Relaxed surfaces of CuZnGaSe3 (Cm)

Miller indices refer to the conventional cell with roughly a = 13.3 Å, b = 4.0 Å, c = 5.7 Å, beta = 115.3°. A slab's termination, or an adsorbate's site, needn't be the most stable one. Unless it was free, the lattice is the bulk crystal's, which may come from another functional.

A (010) slab (6 Cu, 6 Ga, 18 Se and 6 Zn atoms), relaxed in r2SCAN:
36
Lattice="5.6294 0 0 0.0018 11.8898 0 0 0 24.0685" pbc="T T F"
Se 1.398 5.938 6.743
Se 1.451 9.868 6.909
Se 1.496 1.962 6.987
Zn 0.349 3.958 7.592
Ga 0.447 7.88 7.614
Cu 0.407 11.85 7.622
Cu 2.546 5.988 8.862
Ga 2.831 1.947 8.955
Zn 2.75 9.983 8.957
Se 4.212 0.004 9.091
Se 4.091 4.044 9.07
Se 4.186 7.876 9.114
Se 1.367 1.976 10.992
Se 1.412 5.969 11.001
Se 1.35 9.92 11.013
Cu 5.573 0.004 11.068
Zn 5.56 4.028 11.061
Ga 0.013 7.905 11.13
Ga 2.826 1.961 12.938
Cu 2.759 5.949 13
Zn 2.746 9.973 13.008
Se 4.226 0.024 13.067
Se 4.164 3.975 13.056
Se 4.183 7.92 13.076
Se 1.371 1.931 14.954
Se 1.399 5.949 14.978
Se 1.277 9.989 14.999
Zn 5.564 4.038 15.112
Ga 0.017 7.892 15.113
Cu 5.36 0.043 15.206
Cu 3.221 5.906 16.446
Ga 3.26 1.935 16.454
Zn 3.164 9.903 16.476
Se 4.311 7.907 17.082
Se 4.265 3.923 17.159
Se 4.214 11.883 17.326

A (112) slab (6 Cu, 6 Ga, 18 Se and 6 Zn atoms), relaxed in r2SCAN with the first 12 atoms held:
36
Lattice="6.8704 0 0 0.0099 9.7354 0 0 0 24.1379" pbc="T T F"
Cu 4.586 6.489 11.044
Se 6.822 2.408 11.056
Zn 2.303 3.223 11.085
Se 2.306 5.674 11.057
Se 4.553 8.879 11.096
Ga 6.799 9.667 11.107
Se 5.674 5.649 13.043
Se 1.158 8.915 13.044
Cu 3.438 9.73 13.031
Se 3.396 2.385 13.083
Ga 5.641 3.173 13.094
Zn 1.155 6.464 13.072
Se 6.826 2.357 6.761
Se 4.455 8.937 6.879
Se 2.178 5.703 7.119
Cu 6.445 0.206 7.588
Ga 1.817 3.364 7.655
Zn 4.359 6.751 7.688
Cu 5.93 3.116 8.835
Zn 3.575 9.686 8.972
Se 3.498 2.441 9.068
Ga 1.053 6.495 9.138
Se 1.128 8.946 9.1
Se 5.744 5.526 9.169
Se 0.045 2.425 15.019
Se 4.557 8.856 14.977
Se 2.255 5.575 15.064
Ga 4.507 6.363 15.14
Zn 0.017 9.695 15.087
Cu 2.426 3.148 15.176
Ga 3.07 0.204 16.512
Zn 5.336 3.434 16.529
Cu 0.806 6.745 16.479
Se 5.63 5.73 17.134
Se 1.058 8.97 17.166
Se 3.342 2.387 17.287

A (51-2) slab (6 Cu, 6 Ga, 18 Se and 6 Zn atoms), relaxed in r2SCAN with the first 12 atoms held:
36
Lattice="6.8711 0 0 -0.0114 9.7354 0 0 0 24.1787" pbc="T T F"
Cu 4.566 3.259 11.048
Se 2.286 8.934 11.044
Se 6.843 2.423 11.097
Se 4.591 5.649 11.103
Zn 2.313 6.483 11.058
Ga -0.008 9.682 11.148
Se 3.445 2.44 13.031
Cu 5.714 6.5 13.035
Zn 3.461 9.725 13.045
Ga 1.152 3.188 13.135
Se 1.12 5.664 13.083
Se 5.739 8.89 13.09
Se 2.384 8.974 6.679
Se 6.85 2.467 7.047
Se 4.624 5.727 7.124
Zn 0.449 0.106 7.567
Cu 2.604 6.891 7.64
Ga 4.846 3.459 7.811
Cu 3.181 9.514 8.835
Zn 1.176 3.269 9.029
Se 1.137 5.708 9.083
Se 5.644 8.952 9.133
Se 3.381 2.262 9.163
Ga 5.71 6.486 9.153
Se 4.586 5.636 14.982
Se 2.211 8.888 15.041
Se 0.01 2.391 15.081
Zn 4.561 3.173 15.121
Ga 2.31 6.394 15.138
Cu 6.695 9.709 15.164
Ga 3.831 0.171 16.52
Cu 1.538 3.461 16.52
Zn 6.05 6.722 16.51
Se 3.517 2.391 17.19
Se 1.257 5.727 17.15
Se 5.798 8.95 17.289

A (100) slab (3 Cu, 3 Ga, 9 Se and 3 Zn atoms), relaxed in r2SCAN with the first 6 atoms held:
18
Lattice="3.9714 0 0 0 5.6294 0 0 0 30.0269" pbc="T T F"
Se 1.986 4.289 13.015
Cu 0 5.62 13.019
Se 0 1.442 14.964
Ga 1.986 2.921 14.963
Zn 0 0.028 17.012
Se 1.986 4.22 16.998
Se 0 1.353 6.944
Cu 1.986 2.418 7.576
Ga 0 0.152 8.949
Se 1.986 4.282 9.049
Zn 1.986 2.828 11.039
Se 0 1.397 11.064
Se 0 1.491 18.987
Cu 1.986 2.811 18.954
Ga 0 0.122 20.928
Se 1.986 4.312 20.876
Zn 1.986 2.531 22.429
Se 0 1.359 23.06
